Relaxed structures: I4/mmm Hf3Te2(001) on Fm-3m Cu(110)

2 cells of Hf3Te2(001) on 3 of Cu(110), with [010] along [001]; the film is strained by +2.9% and −3.0% in the plane and +0.2% along its normal. The learned potential PET-MAD placed the film on the substrate, for up to three pairs of terminations. DFT then relaxed up to 6 Å on each side of the interface, with the rest of the substrate held and the rest of the film rigid, and the same atoms of each slab alone.

The interface (30 Cu, 12 Hf and 8 Te atoms), relaxed in r2SCAN+rVV10:
50
Lattice="0 3.5694 0 -7.5718 0 0 0 0 43.2" pbc="T T F"
Cu -6.306 1.783 7.529
Cu -3.782 1.783 7.529
Cu -1.258 1.783 7.529
Cu -7.568 3.568 8.664
Cu -5.044 3.568 8.664
Cu -2.52 3.568 8.664
Cu -6.305 1.785 9.961
Cu -3.781 1.785 9.961
Cu -1.257 1.785 9.961
Cu -7.57 0 11.196
Cu -5.046 0 11.196
Cu -2.523 0 11.196
Cu -6.31 1.785 12.434
Cu -3.786 1.785 12.434
Cu -1.262 1.785 12.434
Cu -5.047 0 13.699
Cu -2.521 0 13.702
Cu -0.002 0 13.702
Cu -6.31 1.785 14.933
Cu -3.781 1.785 14.933
Cu -1.259 1.785 14.944
Cu -7.562 0 16.211
Cu -5.043 0 16.196
Cu -2.524 0 16.211
Cu -6.305 1.785 17.435
Cu -3.78 1.785 17.435
Cu -1.256 1.785 17.429
Cu -7.556 0.001 18.684
Cu -5.043 0.001 18.675
Cu -2.528 0.001 18.684
Te -1.25 1.786 20.492
Te -5.036 1.786 20.603
Hf -6.933 0.002 21.888
Hf -3.14 0.002 21.888
Hf -5.035 1.786 23.589
Hf -1.25 1.786 23.552
Hf -6.929 0.001 25.276
Hf -3.143 0.001 25.276
Te -5.037 1.786 26.59
Te -1.251 1.786 26.59
Te -6.929 0.001 29.692
Te -3.144 0.001 29.692
Hf -5.036 1.785 31.007
Hf -1.25 1.785 31.007
Hf -6.925 3.568 32.708
Hf -3.139 3.568 32.708
Hf -5.034 1.785 34.394
Hf -1.248 1.785 34.394
Te -6.925 0 35.714
Te -3.139 0 35.714

The strained slab of I4/mmm Hf3Te2(001) alone (12 Hf and 8 Te atoms), relaxed in r2SCAN+rVV10:
20
Lattice="0 3.5694 0 -7.5718 0 0 0 0 28.8" pbc="T T F"
Te -5.036 1.79 6.795
Te -1.25 1.79 6.795
Hf -6.929 0.006 8.135
Hf -3.143 0.006 8.135
Hf -5.036 1.79 9.823
Hf -1.25 1.79 9.823
Hf -6.93 0.006 11.535
Hf -3.144 0.006 11.535
Te -5.038 1.791 12.849
Te -1.252 1.791 12.849
Te -6.93 0.006 15.951
Te -3.145 0.006 15.951
Hf -5.037 1.79 17.266
Hf -1.251 1.79 17.266
Hf -6.926 0.004 18.967
Hf -3.14 0.004 18.967
Hf -5.035 1.789 20.653
Hf -1.249 1.789 20.653
Te -6.926 0.005 21.973
Te -3.14 0.005 21.973
